Relaxed structures from a DFT study of Ti at the Σ5 (001) twist grain boundary in bcc Mo

They can include metastable forms and reference structures, such as a clean host or a free molecule. Learned potentials proposed many of the starting structures, and made any amorphous part.

A bicrystal and its third vector (Mo163Ti), relaxed in r2SCAN:
164
Lattice="9.9636 0 0.0011 0 9.9636 -0.0012 -1.9813 1.9809 26.2084" pbc="T T T"
Mo 3.563 5.06 -0.001
Mo 0.413 6.899 -0.003
Mo 2.546 2.244 0.389
Mo 6.416 4.726 0.39
Mo 7.529 7.225 0.392
Mo 1.435 9.71 0.391
Mo 3.64 0.345 1.724
Mo 0.344 1.647 1.728
Mo 8.621 5.326 1.724
Mo 5.329 6.626 1.73
Mo 7.365 2.422 1.923
Mo 4.48 3.486 1.946
Mo 1.598 4.55 1.921
Mo 2.385 7.404 1.921
Mo 9.463 8.466 1.946
Mo 6.58 9.531 1.921
Mo 8.489 0.493 3.416
Mo 5.458 1.495 3.412
Mo 2.487 2.452 3.398
Mo 9.466 3.484 3.411
Mo 6.48 4.517 3.398
Mo 3.506 5.475 3.417
Mo 0.476 6.476 3.41
Mo 7.468 7.432 3.401
Mo 4.484 8.465 3.407
Mo 1.498 9.499 3.395
Mo 3.489 0.489 4.942
Mo 0.494 1.504 4.939
Mo 8.47 5.47 4.946
Mo 5.477 6.485 4.943
Mo 7.469 2.489 4.985
Mo 4.486 3.486 5.001
Mo 1.499 4.481 4.993
Mo 2.488 7.47 4.984
Mo 9.466 8.466 5
Mo 6.481 9.461 4.992
Mo 2.491 2.489 6.547
Mo 9.466 3.485 6.548
Mo 6.473 4.486 6.541
Mo 4.486 8.466 6.544
Mo 1.492 9.465 6.536
Mo 5.479 1.492 6.552
Mo 3.489 5.476 6.559
Mo 0.495 6.474 6.551
Mo 7.473 7.47 6.551
Mo 8.473 10.456 6.553
Mo 0.5 1.492 8.088
Mo 7.478 2.491 8.111
Mo 8.465 5.482 8.106
Mo 5.477 6.474 8.102
Mo 2.494 7.472 8.11
Mo 3.485 10.461 8.091
Mo 4.486 3.476 8.156
Mo 1.493 4.49 8.154
Mo -0.493 8.459 8.152
Mo 6.478 9.471 8.152
Mo 5.48 1.493 9.689
Mo 2.5 2.531 9.693
Mo -0.478 3.476 9.688
Mo 6.456 4.485 9.685
Mo 3.479 5.446 9.707
Mo 0.494 6.473 9.693
Mo 7.481 7.508 9.706
Mo 4.507 8.459 9.679
Mo 1.481 9.466 9.68
Mo 8.465 10.424 9.692
Mo 0.5 1.504 11.13
Mo 3.433 10.416 11.131
Mo 7.57 2.562 11.178
Mo 8.362 5.399 11.183
Mo 5.482 6.482 11.161
Mo 2.593 7.526 11.177
Mo 4.64 3.343 11.372
Mo 1.338 4.629 11.378
Mo -0.359 8.323 11.361
Mo 6.331 9.61 11.374
Mo 2.431 2.711 12.713
Mo 3.54 5.224 12.718
Mo 7.411 7.711 12.721
Mo 8.525 10.207 12.7
Mo 6.387 4.901 13.115
Mo 4.506 8.081 13.054
Ti 1.417 9.879 13.105
Mo -0.368 2.995 13.156
Mo 6.733 2.034 13.486
Mo -0.752 5.908 13.482
Mo 1.751 7.018 13.503
Mo 4.213 10.885 13.49
Mo 4.853 3.127 14.839
Mo 1.147 4.831 14.834
Mo -0.132 8.094 14.846
Mo 6.132 9.802 14.83
Mo 7.985 3.977 15.042
Mo 4.064 6.063 15.033
Mo 6.904 6.857 15.025
Mo -0.933 11.05 15.028
Mo 1.959 1.927 15.075
Mo 3.01 8.957 15.076
Mo 6.952 1.974 16.501
Mo 0.001 3.002 16.525
Mo 2.998 3.974 16.516
Mo 5.99 4.949 16.523
Mo -0.951 5.975 16.501
Mo 1.966 6.959 16.515
Mo 4.981 7.981 16.518
Mo 7.978 8.952 16.512
Mo 1.008 9.939 16.525
Mo 4.035 10.957 16.515
Mo 2.002 1.979 18.116
Mo 4.981 2.98 18.054
Mo 7.979 3.971 18.105
Mo 1.012 4.972 18.055
Mo 3.996 5.972 18.098
Mo 6.987 6.96 18.102
Mo 0 7.965 18.055
Mo 2.997 8.958 18.119
Mo 5.996 9.951 18.053
Mo -0.986 10.951 18.096
Mo 6.981 1.983 19.648
Mo 0.008 2.98 19.662
Mo 2.997 3.973 19.655
Mo 5.99 4.967 19.667
Mo -0.989 5.968 19.656
Mo 1.997 6.967 19.653
Mo 4.99 7.96 19.659
Mo 7.979 8.953 19.655
Mo 1.007 9.95 19.669
Mo 3.994 10.949 19.66
Mo 4.991 2.98 21.208
Mo 1.003 4.975 21.214
Mo 3.994 5.963 21.223
Mo 0.008 7.96 21.208
Mo 5.986 9.956 21.213
Mo -0.989 10.946 21.221
Mo 1.994 1.983 21.266
Mo 7.99 3.971 21.264
Mo 6.975 6.964 21.262
Mo 3.009 8.952 21.267
Mo 6.98 2.001 22.79
Mo 0.006 2.978 22.801
Mo 3.001 3.952 22.796
Mo 6.022 4.974 22.81
Mo -1.026 5.963 22.805
Mo 1.998 6.983 22.792
Mo 4.99 7.96 22.798
Mo 7.982 8.934 22.797
Mo 1.04 9.956 22.81
Mo 3.957 10.945 22.809
Mo 4.991 2.974 24.264
Mo 1.072 5.074 24.286
Mo 3.927 5.86 24.286
Mo 0.008 7.957 24.263
Mo 6.054 10.055 24.286
Mo -1.054 10.844 24.285
Mo 1.851 2.132 24.483
Mo -1.834 3.825 24.475
Mo 6.832 7.113 24.484
Mo 3.151 8.804 24.478
Mo 6.23 4.909 25.82
Mo -1.232 6.023 25.816
Mo 1.25 9.893 25.816
Mo 3.751 11.004 25.819
Mo 6.568 2.054 26.202
Mo 3.412 3.897 26.206

A bicrystal and its third vector (Mo81Ti), relaxed in r2SCAN:
82
Lattice="4.9818 -4.9818 0.0006 4.9818 4.9818 0.0003 -1.982 1.9834 26.2183" pbc="T T T"
Mo 8.545 0.086 0.005
Mo 5.398 1.913 0.001
Mo 1.437 -0.253 0.387
Mo 2.552 2.249 0.39
Mo 5.334 -3.336 1.732
Mo 3.636 0.35 1.728
Mo 6.585 -0.429 1.922
Mo 7.367 2.425 1.924
Mo 4.484 3.489 1.947
Mo 4.486 -1.495 3.409
Mo 1.502 -0.462 3.399
Mo 8.493 0.496 3.419
Mo 5.459 1.497 3.414
Mo 2.489 2.455 3.402
Mo 5.48 -3.474 4.942
Mo 3.491 0.492 4.946
Mo 2.489 -2.489 4.985
Mo 6.483 -0.498 4.994
Mo 4.487 3.489 5.002
Mo 4.486 -1.495 6.547
Mo 1.493 -0.495 6.54
Mo 2.494 2.491 6.55
Mo 8.473 0.496 6.559
Mo 5.479 1.494 6.556
Mo 2.498 -2.489 8.111
Mo 3.487 0.503 8.096
Mo 0.501 1.493 8.094
Mo 6.479 -0.489 8.154
Mo 4.489 3.48 8.154
Mo 4.508 -1.508 9.685
Mo 1.48 -0.496 9.687
Mo 8.462 0.467 9.701
Mo 5.478 1.493 9.698
Mo 2.505 2.531 9.7
Mo 3.43 0.443 11.143
Mo 0.499 1.513 11.142
Mo 2.59 -2.43 11.182
Mo 6.334 -0.358 11.376
Mo 4.62 3.359 11.362
Mo 2.424 2.704 12.726
Mo 3.531 5.22 12.72
Mo 4.545 -1.946 13.113
Ti 1.409 -0.089 13.112
Mo 4.205 0.922 13.493
Mo 6.725 2.029 13.499
Mo 6.126 -0.146 14.846
Mo 4.863 3.115 14.859
Mo -0.927 1.088 15.038
Mo 3.017 -1.002 15.077
Mo 1.946 1.928 15.077
Mo 4.977 -1.975 16.536
Mo 1.008 -0.022 16.533
Mo 4.034 1.002 16.521
Mo 6.953 1.978 16.52
Mo 2.996 3.976 16.521
Mo 2.997 -1.001 18.127
Mo 5.996 -0.004 18.067
Mo -0.985 0.996 18.109
Mo 2.006 1.985 18.125
Mo 4.983 2.987 18.067
Mo 1.008 -0.009 19.68
Mo 3.994 0.992 19.671
Mo 6.981 1.99 19.661
Mo 0.008 2.984 19.672
Mo 2.997 3.977 19.664
Mo 5.987 -0.001 21.227
Mo -0.985 0.987 21.235
Mo 4.992 2.985 21.219
Mo 3.011 -1.004 21.279
Mo 1.995 1.989 21.275
Mo 1.041 0 22.823
Mo 3.959 0.987 22.819
Mo 6.981 2.009 22.802
Mo 0.008 2.985 22.81
Mo 3.001 3.958 22.806
Mo 6.057 0.102 24.298
Mo 4.992 2.982 24.272
Mo 3.927 5.865 24.297
Mo 3.151 -1.152 24.49
Mo 1.852 2.137 24.493
Mo 1.252 -0.064 25.832
Mo 3.752 1.049 25.829
